Relaxed structures from a DFT study of V on Si's site at the triple Shockley stacking fault (5,3) on (0001) in SiC (P63mc); 4H polytype

They can include metastable forms, forms that only their symmetry keeps from distorting, and reference structures, such as a clean host or a free molecule. Many lattices were held, and may come from another functional. Learned potentials proposed many of the starting structures, and made any amorphous part.

A periodic cell with the fault and a point defect at one site (144 C, 143 Si and 1 V atoms, charge +1), relaxed in r2SCAN:
288
Lattice="9.2277 -5.3276 0 0 10.6552 0 -1.538 -0.8879 30.1988" pbc="T T T"
Si 4.615 -2.664 0.012
Si 7.69 -2.664 0.012
Si 0.001 0 0.012
Si 3.077 0 0.012
Si 6.153 0 0.012
Si 1.539 2.663 0.012
Si 4.615 2.664 0.012
Si 7.69 2.663 0.012
Si 0.001 5.327 0.012
Si 3.077 5.327 0.012
Si 6.152 5.327 0.012
Si 1.539 7.991 0.012
C 4.615 -2.664 1.901
C 7.691 -2.664 1.901
C 0.001 0 1.901
C 3.077 0 1.901
C 6.153 0 1.901
C 1.539 2.664 1.901
C 4.615 2.664 1.901
C 7.69 2.663 1.901
C 0.001 5.327 1.901
C 3.077 5.327 1.901
C 6.152 5.327 1.901
C 1.539 7.991 1.901
Si 6.153 -3.552 2.527
Si 1.539 -0.888 2.528
Si 4.615 -0.888 2.527
Si 7.691 -0.888 2.527
Si 0.001 1.776 2.528
Si 3.077 1.776 2.527
Si 6.152 1.776 2.528
Si 1.539 4.439 2.527
Si 4.615 4.439 2.528
Si 7.69 4.439 2.527
Si 0.001 7.103 2.527
Si 3.077 7.103 2.527
C 6.152 -3.552 4.412
C 1.538 -0.888 4.412
C 4.614 -0.888 4.412
C 7.69 -0.888 4.412
C 0 1.776 4.412
C 3.076 1.776 4.412
C 6.152 1.776 4.412
C 1.538 4.439 4.412
C 4.614 4.439 4.412
C 7.69 4.439 4.412
C 0 7.103 4.412
C 3.076 7.103 4.412
Si 7.69 -4.44 5.043
Si 3.076 -1.776 5.043
Si 6.152 -1.776 5.043
Si 1.538 0.888 5.043
Si 4.614 0.888 5.043
Si 7.69 0.888 5.043
Si 0 3.551 5.043
Si 3.076 3.551 5.043
Si 6.152 3.551 5.043
Si 1.538 6.215 5.043
Si 4.614 6.215 5.043
Si 0 8.879 5.043
C 7.69 -4.44 6.936
C 3.076 -1.777 6.936
C 6.152 -1.777 6.936
C 1.538 0.887 6.936
C 4.613 0.887 6.936
C 7.689 0.887 6.936
C 0 3.551 6.936
C 3.076 3.551 6.936
C 6.151 3.551 6.936
C 1.538 6.215 6.936
C 4.614 6.215 6.936
C 0 8.879 6.936
Si 6.151 -3.552 7.558
Si 1.538 -0.889 7.558
Si 4.614 -0.889 7.558
Si 7.689 -0.888 7.558
Si 0 1.775 7.558
Si 3.076 1.775 7.558
Si 6.151 1.775 7.558
Si 1.538 4.439 7.558
Si 4.613 4.439 7.558
Si 7.689 4.439 7.558
Si 0 7.103 7.558
Si 3.076 7.103 7.558
C 6.152 -3.552 9.448
C 1.537 -0.889 9.448
C 4.613 -0.889 9.448
C 7.689 -0.889 9.448
C -0.001 1.775 9.448
C 3.075 1.775 9.448
C 6.151 1.775 9.448
C 1.537 4.439 9.448
C 4.613 4.439 9.448
C 7.689 4.439 9.448
C -0.001 7.103 9.448
C 3.075 7.103 9.448
Si 4.614 -2.665 10.07
Si 7.689 -2.664 10.07
Si 0 0 10.07
Si 3.076 -0.001 10.069
Si 6.151 -0.001 10.07
Si 1.538 2.663 10.07
Si 4.613 2.663 10.069
Si 7.689 2.663 10.07
Si 0 5.327 10.07
Si 3.076 5.327 10.07
Si 6.151 5.327 10.07
Si 1.538 7.991 10.07
C 4.614 -2.664 11.962
C 7.69 -2.664 11.963
C 0 0 11.963
C 3.076 -0.001 11.962
C 6.152 -0.001 11.962
C 1.538 2.663 11.962
C 4.614 2.663 11.962
C 7.69 2.664 11.962
C 0 5.328 11.962
C 3.076 5.327 11.962
C 6.152 5.327 11.962
C 1.538 7.991 11.963
Si 7.69 -4.44 12.583
Si 3.076 -1.777 12.582
Si 6.152 -1.777 12.582
Si 1.538 0.888 12.581
Si 4.614 0.887 12.581
Si 7.69 0.888 12.582
Si 0 3.552 12.582
Si 3.076 3.551 12.581
Si 6.152 3.551 12.582
Si 1.538 6.215 12.583
Si 4.614 6.215 12.582
Si 0 8.879 12.582
C 7.69 -4.44 14.477
C 3.076 -1.776 14.477
C 6.153 -1.776 14.477
C 1.538 0.887 14.477
C 4.615 0.887 14.477
C 7.69 0.888 14.477
C 0 3.552 14.477
C 3.076 3.552 14.477
C 6.152 3.552 14.477
C 1.538 6.216 14.477
C 4.615 6.216 14.477
C 0 8.879 14.477
Si 6.152 -3.552 15.097
Si 1.538 -0.889 15.093
Si 4.615 -0.89 15.093
Si 7.69 -0.888 15.097
Si -0.001 1.776 15.093
Si 3.077 1.776 15.088
Si 6.153 1.776 15.093
Si 1.538 4.441 15.093
Si 4.615 4.441 15.093
Si 7.69 4.44 15.097
Si 0 7.103 15.097
Si 3.077 7.103 15.096
C 6.153 -3.551 16.99
C 1.537 -0.889 16.99
C 4.617 -0.889 16.99
C 7.691 -0.888 16.991
C -0.001 1.775 16.991
C 3.077 1.776 16.996
C 6.155 1.775 16.99
C 1.539 4.443 16.99
C 4.615 4.442 16.99
C 7.69 4.44 16.991
C 0.001 7.104 16.99
C 3.077 7.104 16.99
Si 4.616 -2.666 17.617
Si 7.688 -2.663 17.617
Si -0.002 -0.002 17.617
Si 3.077 -0.01 17.594
Si 6.156 -0.001 17.617
Si 1.53 2.669 17.594
Si 4.624 2.669 17.595
Si 7.693 2.665 17.617
Si -0.001 5.33 17.617
Si 3.077 5.331 17.616
Si 6.155 5.33 17.617
Si 1.538 7.989 17.617
C 4.617 -2.667 19.514
C 7.687 -2.664 19.514
C 3.077 -0.051 19.501
C -0.004 -0.003 19.513
C 6.158 -0.003 19.513
C 1.495 2.689 19.501
C 4.659 2.689 19.501
C 7.695 2.664 19.514
C -0.001 5.331 19.514
C 3.077 5.333 19.513
C 6.155 5.331 19.514
C 1.537 7.989 19.514
Si 6.153 -3.552 20.146
Si 7.696 -0.891 20.145
V 3.077 1.776 20.099
Si 7.686 4.437 20.145
Si 0.001 7.103 20.146
Si 3.077 7.11 20.144
Si 1.514 -0.902 20.152
Si 4.639 -0.902 20.152
Si -0.024 1.762 20.152
Si 6.178 1.762 20.152
Si 1.539 4.468 20.152
Si 4.615 4.468 20.152
C 6.152 -3.552 22.028
C 1.536 -0.892 22.029
C 4.617 -0.892 22.028
C 7.691 -0.889 22.027
C -0.004 1.775 22.029
C 3.076 1.776 22.03
C 6.157 1.775 22.029
C 1.536 4.444 22.029
C 4.617 4.444 22.029
C 7.689 4.439 22.027
C 0.001 7.103 22.028
C 3.076 7.105 22.027
Si 7.684 -4.442 22.664
Si 3.076 -1.779 22.662
Si 6.158 -1.78 22.664
Si 1.517 0.875 22.659
Si 4.636 0.875 22.659
Si 7.696 0.885 22.664
Si -0.002 3.553 22.662
Si 3.077 3.577 22.659
Si 6.155 3.553 22.662
Si 1.538 6.222 22.664
Si 4.615 6.222 22.664
Si -0.005 8.876 22.664
C 7.69 -4.44 24.542
C 3.077 -1.776 24.54
C 6.153 -1.776 24.542
C 1.54 0.888 24.537
C 4.614 0.888 24.537
C 7.691 0.887 24.542
C 0.001 3.552 24.54
C 3.077 3.551 24.537
C 6.153 3.551 24.54
C 1.539 6.216 24.542
C 4.615 6.216 24.542
C 0 8.879 24.542
Si 4.615 -2.663 25.18
Si 7.691 -2.664 25.18
Si -0.002 -0.002 25.179
Si 3.077 -0.002 25.177
Si 6.155 -0.002 25.179
Si 1.537 2.665 25.177
Si 4.616 2.665 25.177
Si 7.691 2.663 25.18
Si 0.001 5.328 25.18
Si 3.077 5.331 25.179
Si 6.152 5.328 25.18
Si 1.539 7.992 25.18
C 4.615 -2.664 27.065
C 7.691 -2.664 27.065
C 0.002 0 27.064
C 3.077 0 27.063
C 6.152 0 27.064
C 1.539 2.663 27.063
C 4.614 2.663 27.063
C 7.691 2.664 27.065
C 0.001 5.327 27.065
C 3.077 5.327 27.064
C 6.153 5.327 27.065
C 1.539 7.991 27.065
Si 7.691 -4.44 27.695
Si 3.077 -1.776 27.695
Si 6.152 -1.776 27.695
Si 1.539 0.888 27.694
Si 4.614 0.888 27.694
Si 7.691 0.888 27.695
Si 0.001 3.551 27.695
Si 3.077 3.551 27.694
Si 6.153 3.552 27.695
Si 1.539 6.215 27.695
Si 4.615 6.215 27.695
Si 0.001 8.879 27.695
C 7.691 -4.44 29.576
C 3.077 -1.776 29.576
C 6.153 -1.776 29.576
C 1.539 0.888 29.575
C 4.615 0.888 29.575
C 7.691 0.887 29.576
C 0.001 3.551 29.576
C 3.077 3.551 29.575
C 6.152 3.551 29.576
C 1.539 6.215 29.576
C 4.614 6.215 29.576
C 0.001 8.879 29.576

A periodic cell with the fault and a point defect at one site (144 C, 143 Si and 1 V atoms, charge +1), relaxed in r2SCAN:
288
Lattice="9.2277 -5.3276 0 0 10.6552 0 -1.538 -0.8879 30.1988" pbc="T T T"
Si 7.687 -2.663 0.003
Si 6.155 -0.002 0.002
Si 9.226 0.002 0.003
Si 7.692 2.664 0.003
Si 3.076 5.331 0.002
Si 6.154 5.33 0.003
Si 9.225 5.326 0.002
Si 1.537 7.989 0.003
Si 4.615 7.989 0.003
C 4.617 -2.666 1.9
C 7.687 -2.664 1.9
C -0.004 -0.003 1.899
C 3.076 -0.05 1.886
C 6.157 -0.002 1.899
C 1.495 2.689 1.886
C 4.658 2.689 1.887
C 7.694 2.664 1.9
C -0.001 5.331 1.9
C 3.077 5.334 1.899
C 6.154 5.331 1.9
C 1.537 7.989 1.9
Si 6.152 -3.551 2.532
Si 1.514 -0.902 2.537
Si 4.639 -0.902 2.538
Si 7.696 -0.891 2.53
Si -0.024 1.762 2.537
V 3.077 1.776 2.488
Si 6.177 1.762 2.538
Si 7.685 4.437 2.53
Si 1.538 4.468 2.538
Si 4.615 4.468 2.538
Si 0.001 7.104 2.532
Si 3.077 7.11 2.53
C 6.153 -3.551 4.414
C 1.536 -0.892 4.414
C 4.617 -0.892 4.414
C 7.692 -0.888 4.413
C -0.004 1.776 4.414
C 3.077 1.776 4.417
C 6.158 1.776 4.414
C 1.537 4.444 4.414
C 4.617 4.444 4.414
C 7.69 4.439 4.413
C 0.001 7.104 4.414
C 3.077 7.105 4.413
Si 1.517 0.876 5.049
Si 4.636 0.876 5.049
Si 3.077 3.577 5.05
Si 7.685 -4.442 5.055
Si 3.077 -1.778 5.053
Si 6.158 -1.779 5.054
Si 7.697 0.886 5.055
Si -0.002 3.553 5.053
Si 6.155 3.553 5.053
Si 1.538 6.222 5.055
Si 4.616 6.222 5.055
Si -0.004 8.876 5.055
C 7.689 -4.44 6.939
C 3.076 -1.776 6.937
C 6.153 -1.777 6.939
C 1.538 0.888 6.934
C 4.614 0.888 6.934
C 7.691 0.887 6.939
C 0 3.552 6.937
C 3.076 3.551 6.934
C 6.152 3.552 6.937
C 1.538 6.216 6.939
C 4.614 6.216 6.939
C 0 8.879 6.939
Si 6.152 -3.552 7.571
Si 1.538 -0.891 7.569
Si 4.614 -0.891 7.569
Si 7.69 -0.888 7.571
Si -0.002 1.777 7.569
Si 3.076 1.776 7.566
Si 6.154 1.777 7.569
Si 1.536 4.441 7.569
Si 4.616 4.441 7.569
Si 7.69 4.44 7.571
Si 0 7.103 7.571
Si 3.076 7.103 7.571
C 1.538 -0.888 9.449
C 4.614 -0.888 9.449
C 0 1.775 9.449
C 3.076 1.776 9.446
C 6.151 1.775 9.449
C 1.538 4.439 9.449
C 4.613 4.439 9.448
C 6.152 -3.552 9.451
C 7.69 -0.889 9.45
C 7.689 4.439 9.45
C 0 7.103 9.451
C 3.076 7.103 9.45
Si 4.614 -2.664 10.082
Si 7.69 -2.664 10.082
Si 0 0 10.082
Si 3.076 0 10.081
Si 6.152 -0.001 10.082
Si 1.538 2.663 10.081
Si 4.614 2.663 10.081
Si 7.69 2.663 10.082
Si 0 5.327 10.082
Si 3.076 5.327 10.082
Si 6.152 5.327 10.082
Si 1.538 7.991 10.082
C 4.614 -2.664 11.964
C 7.69 -2.664 11.964
C 0 0 11.964
C 3.076 0 11.963
C 6.152 -0.001 11.964
C 1.538 2.663 11.963
C 4.614 2.663 11.963
C 7.689 2.663 11.964
C 0 5.327 11.964
C 3.076 5.327 11.964
C 6.151 5.327 11.964
C 1.538 7.991 11.964
Si 7.69 -4.44 12.594
Si 3.076 -1.776 12.594
Si 6.152 -1.776 12.594
Si 1.538 0.888 12.593
Si 4.614 0.888 12.593
Si 7.69 0.887 12.594
Si 0 3.551 12.594
Si 3.076 3.551 12.593
Si 6.151 3.551 12.594
Si 1.538 6.215 12.594
Si 4.614 6.215 12.594
Si 0 8.879 12.594
C 7.69 -4.44 14.478
C 3.076 -1.776 14.478
C 6.152 -1.776 14.478
C 1.538 0.888 14.477
C 4.614 0.887 14.477
C 7.69 0.887 14.478
C 0 3.551 14.478
C 3.076 3.551 14.478
C 6.152 3.551 14.478
C 1.538 6.215 14.478
C 4.614 6.215 14.478
C 0 8.879 14.478
Si 6.152 -3.552 15.106
Si 1.538 -0.888 15.105
Si 4.614 -0.888 15.105
Si 7.69 -0.888 15.106
Si 0 1.775 15.105
Si 3.076 1.775 15.105
Si 6.152 1.775 15.105
Si 1.538 4.439 15.105
Si 4.614 4.439 15.105
Si 7.69 4.439 15.105
Si 0 7.103 15.106
Si 3.076 7.103 15.106
C 6.152 -3.552 16.991
C 1.538 -0.888 16.991
C 4.614 -0.888 16.991
C 7.69 -0.888 16.991
C 0 1.776 16.991
C 3.076 1.776 16.991
C 6.152 1.776 16.991
C 1.538 4.439 16.991
C 4.614 4.439 16.991
C 7.69 4.439 16.991
C 0 7.103 16.991
C 3.076 7.103 16.991
Si 4.614 -2.664 17.621
Si 7.69 -2.664 17.621
Si 0 0 17.621
Si 3.076 0 17.621
Si 6.152 0 17.621
Si 1.538 2.663 17.621
Si 4.614 2.663 17.621
Si 7.69 2.664 17.621
Si 0 5.327 17.621
Si 3.076 5.327 17.621
Si 6.152 5.327 17.621
Si 1.538 7.991 17.621
C 4.614 -2.664 19.514
C 7.689 -2.664 19.514
C 0 0 19.514
C 3.076 0 19.514
C 6.152 0 19.514
C 1.538 2.663 19.514
C 4.614 2.664 19.514
C 7.69 2.664 19.514
C 0 5.327 19.514
C 3.076 5.327 19.514
C 6.152 5.327 19.514
C 1.538 7.991 19.514
Si 6.151 -3.552 20.136
Si 1.538 -0.888 20.136
Si 4.613 -0.888 20.136
Si 7.689 -0.888 20.136
Si 0 1.776 20.136
Si 3.076 1.776 20.136
Si 6.151 1.776 20.136
Si 1.538 4.439 20.136
Si 4.614 4.439 20.136
Si 7.69 4.439 20.136
Si 0 7.103 20.136
Si 3.075 7.103 20.136
C 6.151 -3.552 22.026
C 1.537 -0.889 22.026
C 4.613 -0.889 22.025
C 7.689 -0.889 22.026
C -0.001 1.775 22.026
C 3.075 1.775 22.026
C 6.151 1.775 22.026
C 1.537 4.439 22.026
C 4.613 4.439 22.026
C 7.689 4.439 22.026
C -0.001 7.103 22.026
C 3.075 7.103 22.026
Si 7.689 -4.44 22.647
Si 3.075 -1.777 22.647
Si 6.151 -1.776 22.647
Si 1.537 0.887 22.647
Si 4.613 0.887 22.647
Si 7.689 0.887 22.648
Si -0.001 3.551 22.647
Si 3.075 3.551 22.647
Si 6.151 3.551 22.647
Si 1.537 6.215 22.647
Si 4.613 6.215 22.647
Si -0.001 8.879 22.647
C 7.689 -4.44 24.539
C 3.075 -1.776 24.539
C 6.151 -1.776 24.539
C 1.537 0.888 24.539
C 4.613 0.887 24.539
C 7.689 0.888 24.539
C -0.001 3.552 24.539
C 3.075 3.551 24.539
C 6.151 3.551 24.539
C 1.537 6.215 24.539
C 4.613 6.215 24.539
C -0.001 8.879 24.539
Si 4.613 -2.664 25.164
Si 7.689 -2.664 25.164
Si -0.001 0 25.163
Si 3.075 0 25.163
Si 6.151 -0.001 25.164
Si 1.537 2.664 25.163
Si 4.613 2.663 25.164
Si 7.689 2.663 25.164
Si -0.001 5.328 25.164
Si 3.075 5.328 25.164
Si 6.151 5.327 25.164
Si 1.537 7.991 25.164
C 4.614 -2.664 27.063
C 7.69 -2.664 27.063
C -0.001 0 27.063
C 3.076 0 27.063
C 6.152 0 27.063
C 1.538 2.664 27.063
C 4.614 2.664 27.063
C 7.689 2.664 27.063
C 0 5.328 27.063
C 3.075 5.328 27.063
C 6.151 5.327 27.063
C 1.538 7.992 27.063
Si 7.688 -4.44 27.677
Si 3.076 -1.777 27.677
Si 6.152 -1.776 27.681
Si 1.538 0.888 27.672
Si 4.615 0.888 27.677
Si 7.69 0.888 27.681
Si -0.001 3.553 27.677
Si 3.076 3.553 27.677
Si 6.151 3.552 27.681
Si 1.538 6.216 27.681
Si 4.614 6.215 27.681
Si -0.001 8.878 27.677
C 7.688 -4.441 29.574
C 3.079 -1.777 29.574
C 6.153 -1.776 29.575
C 1.538 0.888 29.58
C 4.616 0.886 29.574
C 7.69 0.888 29.574
C 0 3.555 29.574
C 3.076 3.555 29.574
C 6.151 3.552 29.575
C 1.538 6.216 29.575
C 4.614 6.216 29.574
C -0.002 8.878 29.574
Si 1.538 -0.898 30.179
Si -0.008 1.781 30.179
Si 3.085 1.781 30.179

A periodic cell with the fault and a point defect at one site (144 C, 143 Si and 1 V atoms, charge +1), relaxed in r2SCAN:
288
Lattice="9.2277 -5.3276 0 0 10.6552 0 -1.538 -0.8879 30.1988" pbc="T T T"
Si 4.609 -2.66 0.012
Si 7.668 -2.651 0.019
V 0.001 0.001 0.01
Si 3.098 0.015 0.019
Si 6.153 0.001 0.013
Si 7.692 2.639 0.019
Si 1.562 2.677 0.019
Si 4.62 2.668 0.012
Si 0.001 5.322 0.012
Si 3.077 5.328 0.013
Si 6.131 5.342 0.02
Si 1.538 7.967 0.02
C 4.616 -2.662 1.902
C 7.688 -2.658 1.904
C 0.002 0.002 1.92
C 3.084 0.002 1.904
C 6.154 0.001 1.902
C 1.543 2.67 1.904
C 4.616 2.665 1.902
C 7.69 2.66 1.904
C 0.002 5.329 1.902
C 3.078 5.329 1.902
C 6.148 5.33 1.904
C 1.542 7.988 1.904
Si 6.15 -3.548 2.538
Si 1.567 -0.902 2.536
Si 4.622 -0.889 2.536
Si 7.691 -0.88 2.537
Si 0.002 1.809 2.536
Si 3.082 1.779 2.538
Si 6.149 1.773 2.536
Si 1.541 4.448 2.537
Si 4.61 4.439 2.536
Si 7.664 4.425 2.536
Si 0.002 7.101 2.538
Si 3.083 7.101 2.537
C 6.154 -3.55 4.415
C 1.54 -0.886 4.411
C 4.617 -0.887 4.415
C 7.692 -0.886 4.415
C 0.002 1.777 4.412
C 3.079 1.778 4.415
C 6.154 1.777 4.415
C 1.54 4.442 4.415
C 4.615 4.441 4.415
C 7.692 4.441 4.411
C 0.002 7.104 4.415
C 3.079 7.104 4.415
Si 7.69 -4.437 5.051
Si 3.082 -1.777 5.053
Si 6.154 -1.774 5.054
Si 1.542 0.89 5.051
Si 4.616 0.889 5.054
Si 7.691 0.889 5.054
Si 0.002 3.558 5.053
Si 3.078 3.554 5.054
Si 6.15 3.551 5.053
Si 1.541 6.217 5.054
Si 4.616 6.217 5.054
Si 0.002 8.879 5.051
C 7.692 -4.439 6.936
C 3.077 -1.775 6.938
C 6.153 -1.775 6.939
C 1.539 0.889 6.936
C 4.615 0.889 6.939
C 7.691 0.889 6.939
C 0.001 3.552 6.938
C 3.077 3.552 6.939
C 6.154 3.553 6.938
C 1.539 6.216 6.939
C 4.615 6.216 6.939
C 0.002 8.881 6.936
Si 6.153 -3.551 7.569
Si 1.539 -0.887 7.568
Si 4.615 -0.887 7.569
Si 7.691 -0.887 7.569
Si 0.002 1.776 7.568
Si 3.077 1.777 7.569
Si 6.153 1.777 7.569
Si 1.54 4.441 7.569
Si 4.615 4.441 7.569
Si 7.692 4.441 7.568
Si 0.001 7.104 7.569
Si 3.077 7.104 7.569
C 6.153 -3.551 9.45
C 1.539 -0.888 9.449
C 4.615 -0.888 9.45
C 7.691 -0.888 9.45
C 0.001 1.776 9.449
C 3.077 1.776 9.45
C 6.153 1.776 9.45
C 1.539 4.44 9.45
C 4.615 4.44 9.45
C 7.691 4.44 9.449
C 0.001 7.104 9.45
C 3.077 7.104 9.45
Si 4.615 -2.664 10.08
Si 7.691 -2.663 10.08
Si 0.001 0.001 10.08
Si 3.077 0 10.08
Si 6.153 0 10.08
Si 1.539 2.664 10.08
Si 4.615 2.664 10.08
Si 7.691 2.664 10.08
Si 0.001 5.328 10.08
Si 3.077 5.328 10.08
Si 6.153 5.328 10.08
Si 1.539 7.992 10.08
C 4.614 -2.664 11.964
C 7.69 -2.664 11.964
C 0.001 0 11.963
C 3.076 0 11.964
C 6.152 0 11.964
C 1.539 2.664 11.964
C 4.614 2.664 11.964
C 7.69 2.664 11.964
C 0.001 5.328 11.964
C 3.076 5.328 11.964
C 6.153 5.328 11.964
C 1.538 7.992 11.964
Si 7.69 -4.44 12.592
Si 3.076 -1.776 12.592
Si 6.152 -1.776 12.592
Si 1.538 0.888 12.591
Si 4.614 0.888 12.592
Si 7.69 0.888 12.592
Si 0.001 3.552 12.592
Si 3.076 3.552 12.592
Si 6.152 3.552 12.592
Si 1.538 6.216 12.592
Si 4.614 6.216 12.592
Si 0 8.88 12.592
C 7.69 -4.439 14.478
C 3.076 -1.776 14.478
C 6.152 -1.776 14.478
C 1.538 0.888 14.477
C 4.614 0.888 14.478
C 7.69 0.888 14.478
C 0 3.552 14.478
C 3.076 3.552 14.477
C 6.152 3.552 14.478
C 1.538 6.216 14.478
C 4.614 6.216 14.477
C 0 8.88 14.477
Si 6.152 -3.552 15.103
Si 1.538 -0.888 15.103
Si 4.614 -0.888 15.103
Si 7.69 -0.888 15.103
Si 0 1.776 15.103
Si 3.076 1.776 15.103
Si 6.152 1.776 15.103
Si 1.538 4.44 15.103
Si 4.614 4.44 15.103
Si 7.69 4.44 15.103
Si 0 7.104 15.103
Si 3.076 7.104 15.103
C 6.152 -3.551 16.99
C 1.538 -0.888 16.99
C 4.614 -0.888 16.99
C 7.69 -0.888 16.99
C 0 1.776 16.99
C 3.076 1.776 16.99
C 6.152 1.776 16.99
C 1.538 4.44 16.99
C 4.614 4.44 16.99
C 7.69 4.44 16.99
C 0 7.104 16.99
C 3.076 7.104 16.99
Si 4.614 -2.664 17.619
Si 7.69 -2.664 17.619
Si 0 0 17.618
Si 3.076 0 17.619
Si 6.152 0 17.619
Si 1.538 2.664 17.619
Si 4.614 2.664 17.618
Si 7.69 2.664 17.618
Si 0 5.328 17.619
Si 3.076 5.328 17.619
Si 6.152 5.328 17.618
Si 1.538 7.992 17.618
C 4.613 -2.664 19.513
C 7.689 -2.664 19.513
C -0.001 0 19.513
C 3.075 0 19.513
C 6.151 0 19.513
C 1.537 2.664 19.513
C 4.613 2.664 19.513
C 7.689 2.664 19.513
C -0.001 5.328 19.513
C 3.075 5.328 19.513
C 6.151 5.328 19.513
C 1.537 7.992 19.513
Si 6.151 -3.552 20.133
Si 1.537 -0.888 20.133
Si 4.613 -0.888 20.133
Si 7.689 -0.888 20.133
Si -0.001 1.776 20.133
Si 3.075 1.776 20.133
Si 6.151 1.776 20.133
Si 1.537 4.44 20.133
Si 4.613 4.44 20.133
Si 7.689 4.44 20.132
Si -0.001 7.103 20.133
Si 3.075 7.104 20.133
C 6.15 -3.552 22.024
C 1.537 -0.888 22.024
C 4.613 -0.888 22.025
C 7.688 -0.889 22.024
C -0.001 1.776 22.024
C 3.075 1.776 22.024
C 6.151 1.775 22.024
C 1.537 4.439 22.025
C 4.612 4.44 22.024
C 7.688 4.439 22.024
C -0.001 7.103 22.024
C 3.074 7.104 22.024
Si 7.689 -4.44 22.643
Si 3.075 -1.776 22.644
Si 6.15 -1.776 22.645
Si 1.537 0.888 22.644
Si 4.613 0.888 22.644
Si 7.688 0.887 22.644
Si -0.001 3.552 22.644
Si 3.075 3.552 22.644
Si 6.15 3.551 22.643
Si 1.537 6.215 22.644
Si 4.612 6.216 22.644
Si -0.001 8.879 22.643
C 7.689 -4.439 24.537
C 3.075 -1.776 24.538
C 6.15 -1.776 24.538
C 1.538 0.889 24.537
C 4.613 0.887 24.538
C 7.689 0.886 24.537
C -0.001 3.552 24.538
C 3.075 3.552 24.538
C 6.15 3.551 24.537
C 1.537 6.215 24.538
C 4.612 6.216 24.537
C -0.001 8.879 24.537
Si 4.613 -2.664 25.163
Si 7.689 -2.663 25.159
Si 0.001 0.001 25.156
Si 3.075 0 25.163
Si 6.151 0 25.163
Si 1.537 2.664 25.163
Si 4.612 2.663 25.158
Si 7.689 2.661 25.155
Si -0.001 5.327 25.163
Si 3.075 5.328 25.163
Si 6.149 5.329 25.156
Si 1.538 7.991 25.159
C 4.613 -2.663 27.063
C 7.689 -2.662 27.061
C 0.002 0.002 27.058
C 3.076 0.001 27.063
C 6.152 0 27.063
C 1.538 2.664 27.063
C 4.612 2.663 27.061
C 7.689 2.661 27.058
C -0.001 5.327 27.063
C 3.075 5.329 27.063
C 6.149 5.329 27.058
C 1.539 7.991 27.061
Si 7.69 -4.441 27.655
Si 3.077 -1.774 27.682
Si 6.15 -1.775 27.682
Si 1.542 0.891 27.681
Si 4.615 0.886 27.682
Si 7.69 0.884 27.682
Si 0.002 3.552 27.682
Si 3.075 3.554 27.682
Si 6.152 3.553 27.654
Si 1.537 6.214 27.682
Si 4.61 6.218 27.681
Si -0.001 8.88 27.655
C 7.691 -4.403 29.564
C 3.078 -1.774 29.574
C 6.151 -1.774 29.574
C 1.544 0.892 29.574
C 4.615 0.887 29.574
C 7.691 0.883 29.575
C 6.121 3.534 29.563
C 0.002 3.554 29.574
C 3.075 3.553 29.574
C 1.539 6.214 29.574
C 4.61 6.219 29.575
C 0.032 8.862 29.564
